Relaxed point defects in SrLaInS4 (Pmc21)

Each is one defect in a periodic cell, named by the atoms that it adds and removes. Nearby atoms may have rearranged, and its site needn't be the most stable one. Unless it was free, the lattice is the bulk crystal's, which may come from another functional.

One interstitial La atom (In12La13S48Sr12, charge +3), loosely relaxed in r2SCAN+rVV10:
85
Lattice="0 0 11.5206 12.1044 0 0 0 14.5412 0" pbc="T T T"
S 8.07 13.969 0.041
S 0.003 13.964 0.064
S 4.042 13.971 0.172
In 4.009 9.33 0.626
S 8.033 5.067 0.722
In 0.015 9.359 0.652
In 8.026 9.369 0.654
S 3.999 5.034 0.808
S 12.098 5.027 0.81
La 0.039 2.214 1.328
La 4.042 2.22 1.323
La 7.987 2.248 1.279
S 2.008 11.057 1.522
S 6.05 11.064 1.529
S 10.081 11.064 1.496
La 10.031 6.072 2.439
La 1.997 5.999 2.643
La 6.007 6.037 2.558
Sr 0.088 12.981 2.822
Sr 8.007 12.993 2.803
S 2.015 0.817 2.855
S 6.08 0.822 2.863
S 10.067 0.847 2.926
S 3.995 8.138 2.888
S 8.032 8.117 2.905
S 12.082 8.093 2.902
Sr 4.046 13.161 3.044
S 7.767 3.965 3.773
S 0.271 3.887 3.949
S 4.045 3.876 4.043
Sr 1.993 9.478 4.512
Sr 6.017 9.555 4.458
Sr 10.066 9.219 4.603
In 2.139 2.149 5.031
In 5.969 2.197 5
S 10.087 12.115 4.989
S 1.974 12.312 5.029
S 6.155 12.372 5.04
La 10 3.105 5.192
In 10.126 14.497 5.254
S 10.004 6.143 5.431
S 5.847 6.786 5.46
S 1.977 6.679 5.563
S 4.081 0.743 5.926
S 0.113 0.74 6.102
S 8.087 0.885 6.112
In 3.982 5.28 6.39
In 7.742 5.644 6.469
In 0.191 5.293 6.669
S 8.064 9.514 6.659
S 12.056 9.533 6.668
S 4.024 9.674 6.658
La 4.056 12.483 6.953
La 0.107 12.3 7.146
S 6.253 3.652 7.193
La 7.999 12.283 7.156
S 2.197 3.564 7.287
S 10.627 3.58 7.784
S 10.094 13.64 8.517
S 4.025 6.588 8.631
La 2.039 8.728 8.556
La 6 8.74 8.569
S 2.071 13.65 8.633
S 6.044 13.682 8.617
S 8.067 6.657 8.71
S 12.097 6.705 8.743
La 10.08 8.798 8.668
Sr 4.021 1.39 8.861
Sr 0.018 1.306 9.02
Sr 8.097 1.344 9.009
S 4.04 10.718 9.918
S 8.041 10.725 9.859
S 12.102 10.733 9.866
Sr 1.999 5.115 10.181
Sr 6.018 5.119 10.153
Sr 10.098 5.115 10.194
S 6.007 2.321 10.793
S 2.041 2.311 10.852
S 10.08 2.277 10.945
In 2.068 12.564 10.941
In 6.006 12.566 10.922
In 10.094 12.556 10.902
S 1.997 7.914 11.385
S 6.039 7.914 11.396
S 10.067 7.932 11.43

One interstitial La atom (In12La13S48Sr12, charge +2, atomic moments summing to 0.6 μB), loosely relaxed in r2SCAN+rVV10:
85
Lattice="0 0 11.5206 12.1044 0 0 0 14.5412 0" pbc="T T T"
S 8.057 13.978 0.047
S 0.015 13.975 0.071
S 4.037 13.953 0.154
In 4.011 9.33 0.623
S 8.021 5.055 0.728
In 0.011 9.369 0.652
In 8.029 9.376 0.655
S 0.012 5.028 0.795
S 4.007 5.029 0.802
La 0.028 2.206 1.343
La 4.031 2.209 1.311
La 8.03 2.232 1.316
S 2.008 11.054 1.535
S 6.05 11.062 1.541
S 10.081 11.067 1.487
La 10.042 6.042 2.435
La 2.014 5.995 2.64
La 6.002 6.03 2.571
S 2.018 0.814 2.842
S 6.069 0.824 2.838
Sr 0.081 12.999 2.83
Sr 8.005 13.005 2.803
S 4.001 8.145 2.889
S 8.042 8.11 2.905
S 12.086 8.089 2.9
S 10.077 0.828 2.985
Sr 4.045 13.176 3.036
S 7.763 3.961 3.792
S 0.289 3.898 3.912
S 4.044 3.885 4.039
Sr 1.996 9.472 4.514
Sr 6.024 9.545 4.458
Sr 10.073 9.189 4.623
S 10.079 12.083 4.944
In 2.142 2.149 5.043
In 5.954 2.193 5.015
S 1.979 12.306 5.012
S 6.138 12.362 5.025
La 10.036 3.055 5.151
S 10.022 6.123 5.426
In 10.098 14.469 5.375
S 5.876 6.785 5.471
S 1.989 6.674 5.565
S 4.075 0.733 5.934
S 0.155 0.758 6.061
S 7.997 0.911 6.081
In 4.003 5.282 6.406
In 7.758 5.591 6.475
In 0.193 5.282 6.669
S 8.064 9.518 6.66
S 12.064 9.54 6.672
S 4.028 9.672 6.655
La 4.047 12.486 6.953
La 0.111 12.32 7.121
La 7.984 12.295 7.133
S 2.198 3.607 7.342
S 6.182 3.698 7.267
S 10.582 3.581 7.782
S 10.086 13.63 8.511
S 4.025 6.624 8.635
La 2.042 8.74 8.556
La 6.005 8.743 8.565
S 2.071 13.65 8.637
S 6.033 13.676 8.622
S 8.082 6.665 8.7
S 12.091 6.71 8.737
La 10.081 8.814 8.671
Sr 4.021 1.411 8.856
Sr 0.016 1.317 8.986
Sr 8.086 1.349 8.986
S 8.021 10.72 9.847
S 0.017 10.727 9.851
S 4.04 10.718 9.917
Sr 6.019 5.128 10.144
Sr 2.012 5.123 10.17
Sr 10.097 5.112 10.2
S 2.03 2.319 10.84
S 6.024 2.33 10.806
S 10.081 2.262 10.932
In 2.056 12.555 10.94
In 6.012 12.558 10.924
In 10.095 12.577 10.903
S 1.993 7.923 11.384
S 6.045 7.919 11.394
S 10.068 7.941 11.423

One interstitial In atom (In13La12S48Sr12, charge +3), loosely relaxed in r2SCAN+rVV10:
85
Lattice="0 0 11.5206 12.1044 0 0 0 14.5412 0" pbc="T T T"
S 8.053 13.527 0.207
S 0.175 14.039 0.241
S 3.857 14.039 0.255
In 8.08 7.676 0.471
In 8.04 10.927 0.453
In 0.097 9.383 0.684
In 3.95 9.398 0.698
S 8.073 5.106 0.847
S 4.064 5.035 0.919
S 12.077 5.035 0.921
La 0.015 2.248 1.296
La 4.012 2.248 1.298
La 8.069 2.242 1.298
S 2.01 11.061 1.591
S 5.875 11.092 1.61
S 10.249 11.101 1.553
La 2.018 5.904 2.782
S 2.015 0.987 2.909
S 6.054 0.965 2.854
S 10.082 0.956 2.851
La 5.992 5.806 2.937
La 10.151 5.801 2.938
S 8.072 7.949 2.914
S 4.043 8.023 2.875
S 12.089 8.027 2.87
Sr 0.016 13.286 3.159
Sr 4.021 13.29 3.166
Sr 8.064 13.366 3.281
S 4.055 3.897 4.135
S 8.068 3.885 4.085
S 12.079 3.89 4.139
Sr 2.017 9.487 4.429
Sr 6.029 9.487 4.416
Sr 10.108 9.484 4.417
S 2.017 12.3 5.072
S 6.048 12.287 5.089
S 10.09 12.283 5.074
In 2.012 1.994 5.228
In 6.039 2.028 5.189
In 10.096 2.024 5.186
S 2.019 6.689 5.601
S 6.064 6.692 5.691
S 10.082 6.69 5.692
S 4.044 0.631 5.901
S 8.069 0.63 5.877
S 12.087 0.627 5.907
In 0.039 5.227 6.404
In 4.002 5.233 6.402
In 8.072 5.207 6.439
S 8.068 9.547 6.53
S 0.014 9.583 6.603
S 4.016 9.589 6.612
La 0.012 12.392 7.071
La 4.021 12.398 7.074
La 8.073 12.351 7.089
S 2.021 3.523 7.286
S 6.068 3.534 7.302
S 10.077 3.533 7.302
La 6.054 8.545 8.324
La 10.083 8.542 8.317
La 2.014 8.603 8.408
S 0.041 6.479 8.633
S 3.994 6.479 8.634
S 2.019 13.738 8.634
S 6.064 13.792 8.584
S 10.076 13.767 8.611
Sr 8.07 1.522 8.711
S 8.071 6.453 8.723
Sr 0.023 1.457 8.797
Sr 4.009 1.472 8.785
S 8.068 10.442 9.572
S 0.008 10.826 9.898
S 4.068 10.848 9.92
Sr 5.974 5.03 10.185
Sr 10.167 5.024 10.182
Sr 2.017 5.172 10.311
S 6.09 2.219 10.834
S 10.042 2.215 10.832
S 2.016 2.369 10.796
In 10.455 12.742 10.841
In 5.69 12.789 10.82
In 2.02 12.479 10.873
S 5.849 7.892 11.176
S 10.306 7.886 11.162
S 2.031 7.985 11.298

One interstitial In atom (In13La12S48Sr12, charge +1), loosely relaxed in r2SCAN+rVV10:
85
Lattice="0 0 11.5206 12.1044 0 0 0 14.5412 0" pbc="T T T"
S 0.03 13.894 0.09
S 4.02 13.898 0.138
S 8.012 13.89 0.064
In 0.008 9.306 0.638
In 4.006 9.268 0.637
In 8.013 9.313 0.633
S 8.033 5.003 0.738
S 4 4.964 0.82
S 12.078 4.969 0.825
La 0.013 2.142 1.342
La 8.031 2.174 1.313
La 4.023 2.153 1.351
S 1.997 10.992 1.53
S 6.027 10.992 1.532
S 10.063 11 1.509
La 10.018 6.039 2.444
S 10.064 0.553 2.641
La 6.004 5.942 2.601
La 1.995 5.91 2.671
S 6.054 0.758 2.847
S 2.021 0.746 2.86
S 12.066 8.047 2.907
S 3.989 8.054 2.897
S 8.038 8.076 2.905
Sr 0.051 12.976 2.914
Sr 8 12.974 2.891
Sr 4.029 13.082 3.008
S 7.712 3.863 3.812
S 0.385 3.772 3.944
S 4.07 3.828 4.063
Sr 1.991 9.384 4.524
Sr 10.063 9.439 4.489
Sr 6.003 9.456 4.461
S 2.009 12.194 5
S 6.06 12.234 5.005
S 10.075 12.336 5.019
In 10.084 0.764 5.114
In 2.08 2.053 5.091
In 6.055 2.094 5.051
In 10.111 3.481 5.16
S 10.019 6.15 5.429
S 5.869 6.73 5.501
S 1.99 6.605 5.596
S 4.076 0.71 5.943
S 0.226 0.492 6.071
S 7.858 0.512 6.097
In 4.021 5.183 6.4
In 7.771 5.53 6.445
S 8.088 9.471 6.614
S 12.027 9.486 6.632
In 0.244 5.228 6.74
S 4.018 9.584 6.663
La 4.032 12.405 6.952
La 0.035 12.3 7.059
La 8.021 12.292 7.06
S 6.247 3.617 7.253
S 2.247 3.52 7.365
S 10.683 3.56 7.743
La 6.016 8.676 8.542
S 4.02 6.545 8.639
La 2.026 8.694 8.557
La 10.07 8.761 8.632
S 2.045 13.557 8.633
S 6.023 13.581 8.626
S 10.075 13.561 8.605
S 8.078 6.595 8.686
S 12.101 6.684 8.78
Sr 4.006 1.286 8.902
Sr 0.012 1.245 8.958
Sr 8.067 1.264 8.951
S 4.036 10.63 9.905
S 8.025 10.628 9.852
S 12.099 10.642 9.864
Sr 2.002 5.056 10.197
Sr 6.021 5.063 10.155
Sr 10.094 5.055 10.182
S 6.016 2.262 10.815
S 2.015 2.247 10.86
S 10.066 2.225 10.881
In 2.04 12.479 10.932
In 5.99 12.476 10.916
In 10.081 12.562 10.956
S 6.029 7.847 11.391
S 1.998 7.852 11.395
S 10.059 7.87 11.427

One interstitial In atom (In13La12S48Sr12, charge +2, atomic moments summing to 0.6 μB), relaxed in r2SCAN+rVV10:
85
Lattice="0 0 11.5206 12.1044 0 0 0 14.5412 0" pbc="T T T"
S 3.866 14.05 0.205
S 0.169 14.053 0.199
S 8.068 13.429 0.252
In 8.065 10.77 0.513
In 8.073 7.903 0.565
In 0.079 9.39 0.688
In 3.955 9.394 0.693
S 8.07 5.157 0.849
S 4.053 5.018 0.919
S 12.083 5.018 0.921
La 0.016 2.234 1.284
La 4.014 2.235 1.286
La 8.07 2.287 1.312
S 2.016 11.061 1.569
S 5.749 11.142 1.598
S 10.392 11.145 1.581
La 2.017 5.89 2.788
S 2.016 0.986 2.903
S 6.057 0.968 2.852
S 10.082 0.963 2.851
La 5.991 5.807 2.923
La 10.145 5.806 2.923
S 4.033 8.003 2.879
S 12.099 8.004 2.876
S 8.069 7.867 3.041
Sr 0.023 13.273 3.131
Sr 4.012 13.275 3.136
Sr 8.067 13.373 3.285
S 4.05 3.886 4.141
S 8.067 3.879 4.09
S 12.081 3.883 4.141
Sr 2.016 9.483 4.419
Sr 6.016 9.491 4.4
Sr 10.12 9.489 4.4
S 2.018 12.296 5.069
S 6.043 12.291 5.079
S 10.095 12.289 5.07
In 2.015 2.002 5.224
In 6.041 2.027 5.192
In 10.097 2.026 5.19
S 2.019 6.683 5.601
S 6.049 6.685 5.688
S 10.094 6.683 5.689
S 4.045 0.634 5.906
S 8.07 0.63 5.88
S 12.09 0.632 5.909
In 0.036 5.231 6.41
In 4.003 5.236 6.41
In 8.071 5.226 6.437
S 8.068 9.525 6.482
S 0.013 9.583 6.592
S 4.016 9.586 6.596
La 8.073 12.329 7.086
La 0.004 12.391 7.071
La 4.03 12.394 7.075
S 2.023 3.519 7.294
S 6.072 3.53 7.31
S 10.073 3.531 7.31
La 6.063 8.578 8.336
La 10.071 8.575 8.331
La 2.016 8.618 8.412
S 0.037 6.488 8.632
S 3.996 6.488 8.635
S 2.019 13.745 8.61
S 6.072 13.769 8.61
S 10.07 13.763 8.619
Sr 8.069 1.509 8.715
S 8.068 6.468 8.712
Sr 0.016 1.449 8.803
Sr 4.019 1.453 8.8
S 8.073 10.513 9.501
S 0.022 10.828 9.855
S 4.034 10.837 9.867
Sr 10.154 5.049 10.194
Sr 5.984 5.051 10.195
Sr 2.016 5.182 10.308
S 6.105 2.232 10.836
S 10.032 2.23 10.834
S 2.017 2.377 10.787
In 2.019 12.481 10.856
In 5.713 12.722 10.851
In 10.436 12.706 10.852
S 5.82 7.865 11.179
S 10.324 7.865 11.172
S 2.02 7.998 11.299

S in place of one Sr atom (In12La12S49Sr11, charge +2), loosely relaxed in r2SCAN+rVV10:
84
Lattice="0 0 11.5206 12.1044 0 0 0 14.5412 0" pbc="T T T"
S 0.029 13.835 0.178
S 4.002 13.837 0.18
S 8.07 13.953 0.18
In 8.071 9.318 0.642
S 0.381 5.067 0.726
S 3.649 5.067 0.719
In 4.206 9.415 0.709
In 11.932 9.416 0.71
S 8.066 5.013 0.821
La 0.045 2.129 1.201
La 3.983 2.129 1.203
La 8.073 2.212 1.313
S 2.019 10.814 1.439
S 6.09 11.038 1.57
S 10.05 11.037 1.571
La 6.08 5.998 2.689
La 10.055 5.997 2.685
S 6.038 0.884 2.826
S 10.102 0.882 2.832
S 2.015 0.87 2.866
S 0.013 8.028 2.873
S 4.017 8.027 2.874
S 8.07 8.075 2.925
La 2.016 5.815 3.033
Sr 4.068 13.184 3.104
Sr 8.069 13.204 3.106
Sr 12.07 13.182 3.103
S 4.208 3.967 3.746
S 11.93 3.964 3.747
S 8.066 3.864 4.069
Sr 6.049 9.441 4.511
Sr 10.09 9.444 4.512
Sr 2.015 9.463 4.453
S 2.017 12.273 5.027
In 6.109 2.061 5.088
In 10.039 2.064 5.089
S 6.066 12.252 5.068
S 10.074 12.255 5.064
In 2.019 1.725 5.213
S 6.033 6.625 5.578
S 10.108 6.626 5.57
S 2.016 6.701 5.711
S 4.124 0.588 5.885
S 8.073 0.64 5.899
S 12.019 0.587 5.887
In 8.073 5.231 6.369
In 4.06 5.22 6.456
In 12.077 5.222 6.456
S 4.04 9.54 6.628
S 12.096 9.539 6.628
S 8.068 9.533 6.68
S 2.021 3.501 6.969
La 4.037 12.346 7.059
La 12.1 12.345 7.059
La 8.075 12.353 7.071
S 6.027 3.518 7.239
S 10.12 3.519 7.239
La 2.016 8.524 8.405
La 6.033 8.604 8.526
La 10.108 8.607 8.526
S 8.072 6.477 8.639
S 2.017 13.655 8.625
S 0.028 6.465 8.707
S 4.002 6.465 8.707
S 6.037 13.644 8.662
S 10.105 13.648 8.661
Sr 0.012 1.427 8.782
Sr 4.02 1.431 8.777
Sr 8.068 1.355 8.824
S 0.046 10.541 9.879
S 3.996 10.545 9.88
S 8.082 10.661 9.906
Sr 6.021 5.079 10.16
Sr 10.117 5.077 10.164
S 2.016 2.406 10.711
S 6.039 2.296 10.807
S 10.098 2.296 10.802
In 2.017 12.429 10.886
S 2.017 5.695 10.967
In 6.087 12.557 10.962
In 10.049 12.552 10.957
S 2.018 7.744 11.317
S 6.059 7.834 11.428
S 10.083 7.833 11.428

S in place of one Sr atom (In12La12S49Sr11, charge -2), loosely relaxed in r2SCAN+rVV10:
84
Lattice="0 0 11.5206 12.1044 0 0 0 14.5412 0" pbc="T T T"
S 8.073 13.951 0.042
S 4.034 13.929 0.08
S 12.1 13.932 0.133
In 3.991 9.328 0.628
In 8.059 9.283 0.595
In 12.094 9.294 0.612
S 12.099 4.894 0.903
S 4.039 5.003 0.866
S 8.045 5.006 0.868
La 4.034 2.204 1.317
La 8.065 2.209 1.312
La 12.099 2.026 1.423
S 9.842 10.933 1.411
S 2.114 10.958 1.477
S 6.007 11.05 1.535
La 2.01 5.902 2.746
La 10.08 5.898 2.74
La 6.036 5.94 2.762
S 12.091 8.023 2.847
S 6.052 0.907 2.892
S 9.997 0.932 2.937
S 2.092 0.955 2.949
S 8.066 8.032 2.897
S 4 8.052 2.908
Sr 8.029 13.146 2.865
Sr 4.008 13.161 2.978
S 11.69 12.1 3.959
S 4.059 3.937 4.091
S 8.025 3.912 4.092
S 12.08 3.944 4.107
Sr 1.927 9.544 4.441
Sr 6.043 9.484 4.435
Sr 10.132 9.495 4.424
S 9.866 12.345 4.901
S 6.107 12.308 5.02
S 2.365 12.286 5.065
In 2.095 2.037 5.216
In 6.087 2.04 5.215
In 10.057 2.074 5.186
S 1.997 6.698 5.593
S 6.053 6.689 5.63
S 10.085 6.685 5.592
S 4.096 0.68 5.999
S 8.08 0.665 5.991
S 0.007 0.828 6.039
In 4.024 5.263 6.405
In 8.072 5.25 6.415
In 12.1 5.252 6.391
S 4.031 9.502 6.596
S 8.082 9.543 6.582
La 0.079 12.553 6.645
S 12.079 9.649 6.695
La 4.108 12.303 7.1
La 8.059 12.334 7.084
S 2.071 3.583 7.304
S 6.072 3.575 7.324
S 10.043 3.58 7.314
La 6.046 8.628 8.448
La 2.011 8.677 8.505
La 10.081 8.683 8.512
S 12.096 6.529 8.642
S 10.14 13.547 8.581
S 2.019 13.563 8.606
S 6.093 13.682 8.633
S 4.008 6.52 8.668
S 8.082 6.533 8.668
Sr 4.021 1.332 8.883
Sr 8.107 1.354 8.871
Sr 0.007 1.225 8.994
S 7.948 10.653 9.741
S 4.075 10.641 9.795
S 12.081 10.627 9.949
Sr 1.992 5.085 10.233
Sr 6.047 5.124 10.219
Sr 10.098 5.085 10.23
S 2.014 2.27 10.846
S 6.052 2.309 10.798
S 10.094 2.273 10.846
In 6.052 12.478 10.903
In 10.138 12.527 10.946
In 1.968 12.527 10.964
S 2.012 7.845 11.342
S 10.076 7.836 11.335
S 6.031 7.916 11.368

S in place of one Sr atom (In12La12S49Sr11, charge +1, atomic moments summing to 0.7 μB), loosely relaxed in r2SCAN+rVV10:
84
Lattice="0 0 11.5206 12.1044 0 0 0 14.5412 0" pbc="T T T"
S 3.961 13.839 0.18
S 12.087 13.834 0.16
S 7.959 13.946 0.186
In 8.081 9.325 0.629
In 4.211 9.406 0.7
In 11.936 9.428 0.679
S 8.035 5.003 0.847
S 3.773 5.063 0.797
S 12.059 4.981 0.998
La 3.955 2.104 1.185
La 0.002 2.171 1.204
La 8.05 2.209 1.291
S 2.039 10.826 1.439
S 10.062 11.065 1.547
S 6.103 11.026 1.575
La 6.072 5.995 2.703
S 6.02 0.898 2.828
S 10.082 0.911 2.845
La 10.047 5.869 2.785
S 12.097 8.051 2.847
S 1.983 0.887 2.863
La 1.907 5.832 2.909
S 4.009 8.015 2.869
S 8.084 8.061 2.895
Sr 4.039 13.198 3.101
Sr 8.054 13.217 3.109
Sr 12.056 13.203 3.098
S 4.142 3.982 3.783
S 8.075 3.858 4.088
S 12.05 3.869 4.166
Sr 2.022 9.451 4.436
Sr 6.054 9.442 4.482
Sr 10.088 9.431 4.486
S 1.994 12.262 5.013
In 6.077 1.997 5.119
S 10.069 12.245 5.057
S 6.055 12.257 5.052
In 1.929 1.889 5.18
In 10.061 2.048 5.15
S 6.067 6.633 5.576
S 10.11 6.641 5.639
S 2.035 6.671 5.65
S 4.038 0.608 5.845
S 8.07 0.606 5.881
S 12.03 0.571 5.918
In 4.058 5.165 6.307
In 8.087 5.22 6.4
In 0.01 5.177 6.466
S 0.008 9.539 6.594
S 4.052 9.567 6.62
S 8.079 9.539 6.653
La 4.025 12.377 7.035
S 2.094 3.483 7.117
La 12.098 12.335 7.059
La 8.064 12.353 7.072
S 6.034 3.503 7.219
S 10.056 3.486 7.317
La 2.027 8.486 8.354
La 6.078 8.638 8.504
La 10.14 8.555 8.47
S 4.117 6.486 8.554
S 2.007 13.658 8.623
S 6.023 13.685 8.622
Sr 3.983 1.468 8.747
S 0.071 6.439 8.691
S 8.095 6.47 8.668
S 10.095 13.642 8.652
Sr 0.002 1.424 8.805
Sr 8.05 1.391 8.785
S 0.193 10.48 9.837
S 4.153 10.646 9.881
S 8.125 10.69 9.885
Sr 6.044 5.085 10.167
Sr 10.188 5.076 10.263
S 1.999 2.423 10.74
S 10.048 2.241 10.791
S 6.008 2.298 10.784
S 2.446 5.78 10.867
In 1.969 12.432 10.88
In 5.99 12.502 10.898
In 9.948 12.626 10.975
S 2.155 7.759 11.3
S 6.064 7.846 11.392
S 10.084 7.893 11.357

S in place of one Sr atom (In12La12S49Sr11, charge -1, atomic moments summing to 0.7 μB), loosely relaxed in r2SCAN+rVV10:
84
Lattice="0 0 11.5206 12.1044 0 0 0 14.5412 0" pbc="T T T"
S 4.047 13.93 0.11
S 8.062 13.938 0.06
S 12.099 13.914 0.141
In 3.997 9.327 0.632
In 8.056 9.299 0.612
In 12.096 9.297 0.613
S 12.096 4.892 0.918
S 4.027 5.013 0.881
S 8.054 5.014 0.883
La 4.037 2.212 1.309
La 8.061 2.215 1.301
La 12.1 2.02 1.398
S 9.905 10.946 1.444
S 2.094 10.965 1.489
S 6.029 11.052 1.539
La 1.999 5.885 2.764
La 6.036 5.922 2.768
La 10.084 5.879 2.76
S 2.086 0.94 2.918
S 6.051 0.895 2.87
S 10.005 0.935 2.908
S 3.998 8.041 2.901
S 8.068 8.03 2.895
S 12.085 8.012 2.859
Sr 8.059 13.175 2.906
Sr 3.995 13.175 2.994
S 11.786 12.065 3.794
S 4.045 3.926 4.101
S 8.013 3.899 4.106
S 12.067 3.902 4.142
Sr 1.936 9.529 4.418
Sr 6.037 9.47 4.433
Sr 10.119 9.491 4.414
S 10.092 12.445 4.891
S 6.097 12.295 5.023
S 2.149 12.362 5.058
In 2.054 1.99 5.205
In 6.094 2.022 5.187
In 10.102 2.018 5.186
S 1.995 6.697 5.603
S 6.046 6.686 5.636
S 10.078 6.686 5.601
S 4.087 0.649 5.972
S 8.09 0.621 5.967
S 0.013 0.713 6.042
In 4.017 5.246 6.402
In 8.069 5.238 6.413
In 12.094 5.249 6.4
S 4.008 9.563 6.584
S 8.092 9.592 6.57
S 12.075 9.646 6.645
La 0.069 12.48 6.935
La 4.081 12.351 7.071
La 8.052 12.361 7.082
S 2.052 3.54 7.292
S 6.071 3.534 7.307
S 10.056 3.541 7.299
La 6.043 8.642 8.447
La 2.007 8.66 8.489
La 10.075 8.671 8.501
S 2.038 13.615 8.627
S 10.104 13.6 8.589
S 6.076 13.661 8.616
S 4.015 6.521 8.663
S 8.069 6.532 8.667
S 12.092 6.523 8.655
Sr 4.032 1.377 8.859
Sr 8.088 1.383 8.854
Sr 0.003 1.3 8.962
S 4.072 10.662 9.795
S 7.985 10.66 9.758
S 12.093 10.67 9.902
Sr 1.993 5.087 10.248
Sr 6.044 5.12 10.241
Sr 10.09 5.088 10.247
S 2.022 2.266 10.843
S 6.05 2.297 10.801
S 10.083 2.268 10.839
In 6.044 12.471 10.904
In 1.989 12.542 10.982
In 10.125 12.536 10.954
S 2.008 7.875 11.323
S 10.078 7.869 11.326
S 6.031 7.929 11.351

S in place of one La atom (In12La11S49Sr12, charge +1), loosely relaxed in r2SCAN+rVV10:
84
Lattice="0 0 11.5206 12.1044 0 0 0 14.5412 0" pbc="T T T"
S 4.011 13.965 0.112
S 8.099 13.962 0.112
S 0.002 14.02 0.189
S 0.004 1.53 0.53
In 4.039 9.326 0.636
In 8.069 9.324 0.634
In 0 9.372 0.668
S 4.011 4.965 0.893
S 8.095 4.964 0.892
S 0.002 4.869 1.037
La 3.98 2.178 1.361
La 8.13 2.177 1.364
S 1.993 11.103 1.513
S 6.05 11.052 1.487
S 10.11 11.101 1.512
S 1.984 0.941 2.811
S 10.128 0.94 2.812
La 1.981 5.815 2.819
La 10.127 5.816 2.818
La 6.052 5.897 2.775
S 6.053 0.925 2.857
S 0.001 8.024 2.891
S 4.018 8.02 2.869
S 8.083 8.02 2.868
Sr 3.997 13.205 3.052
Sr 8.109 13.211 3.053
Sr 0.003 13.325 3.138
S 4.036 3.87 4.128
S 8.064 3.875 4.128
S 12.102 3.898 4.363
Sr 6.051 9.432 4.447
Sr 2.013 9.424 4.466
Sr 10.092 9.422 4.466
S 2.01 12.244 5.035
S 10.097 12.243 5.034
S 6.055 12.267 5.003
In 2.011 2.065 5.112
In 10.098 2.063 5.111
In 6.056 2.007 5.189
S 6.054 6.637 5.643
S 2.052 6.667 5.686
S 10.053 6.667 5.688
S 0.002 0.586 5.793
S 4.019 0.637 5.887
S 8.091 0.632 5.886
In 4.046 5.198 6.451
In 8.059 5.197 6.451
In 0 5.278 6.464
S 8.052 9.549 6.616
S 4.05 9.55 6.617
S 0 9.548 6.667
La 4.03 12.371 7.008
La 8.079 12.37 7.01
La 0.002 12.367 7.05
S 6.055 3.496 7.325
S 2.109 3.467 7.426
S 10 3.464 7.426
Sr 0.004 1.503 8.502
La 2.047 8.597 8.458
La 6.051 8.585 8.466
La 10.057 8.594 8.456
S 2.012 13.712 8.619
S 6.054 13.668 8.604
S 10.098 13.711 8.62
S 0.001 6.493 8.7
S 4.018 6.472 8.706
S 8.084 6.473 8.707
Sr 4.058 1.367 8.795
Sr 8.052 1.363 8.793
S 4.033 10.704 9.81
S 8.077 10.7 9.808
S 0.002 10.899 9.917
Sr 6.052 5.098 10.278
Sr 1.954 5.138 10.361
Sr 10.151 5.136 10.359
S 6.057 2.274 10.835
In 2.186 12.381 10.793
In 9.922 12.377 10.792
S 1.676 2.185 10.865
S 10.436 2.184 10.867
In 6.054 12.596 10.929
S 6.055 7.924 11.341
S 1.998 7.976 11.319
S 10.111 7.974 11.317

S in place of one La atom (In12La11S49Sr12, charge -1), loosely relaxed in r2SCAN+rVV10:
84
Lattice="0 0 11.5206 12.1044 0 0 0 14.5412 0" pbc="T T T"
S 2.022 7.865 0.034
S 12.062 13.899 0.14
S 7.947 13.937 0.23
S 4.041 13.986 0.226
In 4.037 9.321 0.63
In 8.071 9.345 0.618
In 0.048 9.243 0.744
S 4.058 5.019 0.842
S 8.07 5 0.87
S 12.075 4.995 0.86
La 4.018 2.223 1.276
La 8.053 2.195 1.294
La 12.092 2.182 1.255
S 10.213 11.023 1.473
S 2.028 11.069 1.519
S 6.111 11.035 1.587
La 2.028 5.96 2.625
La 6.058 5.892 2.738
S 10.083 0.843 2.818
S 1.999 0.875 2.833
La 10.084 5.872 2.752
S 6.033 0.887 2.853
S 4.098 8.045 2.904
S 8.08 8.043 2.86
S 12.073 8.049 3.015
Sr 12.102 13.129 3.06
Sr 4.033 13.17 3.118
Sr 8.041 13.189 3.143
S 8.101 3.855 4.042
S 4.063 3.816 4.057
S 12.012 3.81 4.074
Sr 2.104 9.347 4.546
Sr 6.087 9.447 4.494
Sr 10.014 9.412 4.485
S 1.998 12.191 5.048
In 2.017 1.97 5.142
In 10.092 2.018 5.11
S 10.095 12.2 5.067
S 6.041 12.258 5.099
In 6.022 1.948 5.164
S 2.014 6.517 5.442
S 6.093 6.6 5.562
S 10.071 6.643 5.591
S 4.006 0.549 5.894
S 8.087 0.571 5.851
S 12.087 0.586 5.892
In 4.024 5.215 6.35
In 0.009 5.21 6.381
In 8.073 5.167 6.381
S 4.089 9.527 6.599
S 8.075 9.524 6.7
S 0.094 9.454 6.773
La 3.982 12.256 7.125
La 8.052 12.335 7.092
La 0.027 12.404 7.051
S 2.005 3.445 7.232
S 6.079 3.432 7.248
S 10.039 3.459 7.267
S 1.455 9.977 8.274
La 5.883 8.535 8.463
S 4.107 6.365 8.575
S 11.988 6.402 8.596
S 8.043 6.451 8.643
La 10.06 8.486 8.558
S 6.04 13.673 8.615
S 10.088 13.688 8.622
S 2.011 13.711 8.653
Sr 4.023 1.421 8.779
Sr 8.047 1.403 8.751
Sr 12.102 1.442 8.78
S 0.11 10.682 9.734
S 8.247 10.745 9.899
S 4.195 10.818 9.95
Sr 10.061 5.047 10.232
Sr 6.055 5.077 10.236
Sr 1.999 5.29 10.151
S 10.054 2.234 10.795
S 6.048 2.268 10.795
S 2.005 2.383 10.774
In 5.967 12.504 10.924
In 2.069 12.628 10.975
In 9.912 12.659 10.966
S 6.06 7.917 11.335
S 10.114 7.883 11.391
